Relaxed surfaces of CdSnP2 (I-42d)

Miller indices refer to the conventional cell with roughly a = 5.9 Å, c = 11.6 Å. A slab's termination, or an adsorbate's site, needn't be the most stable one. Unless it was free, the lattice is the bulk crystal's, which may come from another functional.

A (001) slab (12 Cd, 24 P and 12 Sn atoms), relaxed in r2SCAN+rVV10 with the first 24 atoms held:
48
Lattice="8.356 0 0 0 8.356 0 0 0 30.2656" pbc="T T F"
Cd 2.089 2.089 11.522
Sn 6.267 2.089 11.522
Sn 2.089 6.267 11.522
Cd 6.267 6.267 11.522
P 4.208 2.119 12.967
P 8.326 2.059 12.967
P 4.148 6.237 12.967
P 0.03 6.297 12.967
Sn 0 0 14.411
Cd 4.178 0 14.411
Cd 0 4.178 14.411
Sn 4.178 4.178 14.411
P 2.059 0.03 15.855
P 2.119 4.148 15.855
P 6.237 4.208 15.855
P 6.297 8.326 15.855
Sn 2.089 2.089 17.299
Cd 6.267 2.089 17.299
Cd 2.089 6.267 17.299
Sn 6.267 6.267 17.299
P 0.03 2.119 18.743
P 4.148 2.059 18.743
P 8.326 6.237 18.743
P 4.208 6.297 18.743
P 7.36 6.242 7.057
P 5.171 6.292 7.058
P 1.07 2.017 7.618
P 3.11 2.161 7.62
Cd 4.213 4.438 8.582
Sn 8.352 4.353 8.575
Cd 8.32 8.096 8.579
Sn 4.181 8.181 8.577
P 6.223 0.085 10.055
P 6.312 4.093 10.055
P 2.076 4.264 10.068
P 2.099 8.27 10.067
Cd 0.054 0.01 20.212
Sn 4.208 0.008 20.168
Sn 0.016 4.161 20.21
Cd 4.158 4.166 20.202
P 6.271 0.235 21.65
P 6.309 3.905 21.652
P 2.172 8.28 21.688
P 1.999 4.111 21.803
Cd 6.107 6.24 22.309
Sn 3.078 6.147 22.742
Cd 3.314 2.051 22.82
Sn 6.08 2.054 23.533

A (111) slab (24 Cd, 48 P and 24 Sn atoms), relaxed in r2SCAN+rVV10 with the first 36 atoms held:
96
Lattice="12.9764 0 0 5.3808 15.8222 0 0 0 26.2232" pbc="T T F"
P 1.958 3.715 11.119
P 4.649 11.627 11.119
P 3.304 7.734 11.175
P 5.994 15.645 11.175
Sn 2.572 1.332 11.638
Cd 3.917 5.288 11.638
Sn 5.262 9.243 11.638
Cd 6.607 13.199 11.638
P 12.383 6.853 12.101
P 15.073 14.764 12.101
P 10.999 2.847 12.157
P 13.689 10.759 12.157
Sn 11.631 0.457 12.62
Cd 12.976 4.413 12.62
Sn 14.322 8.369 12.62
Cd 15.667 12.324 12.62
P 7.101 2.03 13.14
P 8.447 5.922 13.083
P 9.792 9.941 13.14
P 11.137 13.833 13.083
Sn 9.06 3.538 13.603
Cd 10.405 7.494 13.603
Sn 11.75 11.45 13.603
Cd 13.095 15.405 13.603
P 3.204 1.149 14.066
P 4.511 5.054 14.122
P 5.894 9.06 14.066
P 7.201 12.965 14.122
Sn 5.143 2.664 14.585
Cd 6.488 6.62 14.585
Sn 7.833 10.575 14.585
Cd 9.179 14.531 14.585
P 12.244 0.217 15.048
P 14.935 8.128 15.048
P 13.59 4.236 15.104
P 16.28 12.147 15.104
P 7.165 15.212 6.749
P 6.219 11.078 7.282
P 12.381 2.403 7.808
P 15.014 10.374 7.875
Sn 7.423 13.107 7.898
P 13.42 6.362 8.124
P 16.425 14.117 8.108
Cd 3.393 0.32 8.262
Cd 8.17 9.721 8.377
Cd 12.861 0.027 8.643
Sn 3.998 11.699 8.656
Sn 5.028 6.685 8.752
Cd 15.126 8.1 8.834
P 10.87 9.425 8.753
Sn 13.664 4.039 8.973
P 9.699 5.504 9.011
P 12.445 13.492 8.997
P 8.635 1.423 9.074
Cd 10.51 3.088 9.524
Cd 13.087 11.02 9.475
Sn 11.521 7.116 9.646
Sn 14.515 14.846 9.575
P 5.862 4.613 10.026
P 6.867 8.15 9.992
P 8.622 12.691 10.099
P 4.632 0.731 10.312
Cd 6.767 2.191 10.525
Sn 10.671 14.098 10.609
Sn 7.905 5.917 10.651
Cd 9.785 10.455 10.718
Cd 1.235 1.81 15.533
Sn 5.237 13.635 15.535
Sn 2.555 5.748 15.566
Cd 3.929 9.723 15.664
P 12.475 11.296 16.05
P 9.666 3.336 16.076
Cd 12.739 8.776 16.112
Cd 10.088 0.828 16.203
P 10.793 7.228 16.197
P 13.517 15.097 16.168
Sn 11.607 4.888 16.565
Sn 14.466 12.793 16.833
P 5.729 2.366 17.031
Cd 7.468 4.174 17.047
P 8.451 10.295 17.015
Cd 10.259 12.025 16.998
P 7.141 6.63 17.13
P 9.846 14.496 17.14
Sn 4.918 7.362 17.918
Cd 6.214 11.045 17.921
Cd 3.658 3.433 17.952
Sn 7.59 14.954 17.964
Sn 6.521 0.08 18.052
P 2.931 5.823 18.073
Sn 9.156 8.009 18.099
P 5.576 13.562 18.055
P 1.803 1.586 18.239
P 12.667 2.102 18.235
P 4.177 9.627 18.283
P 12.901 4.113 18.638
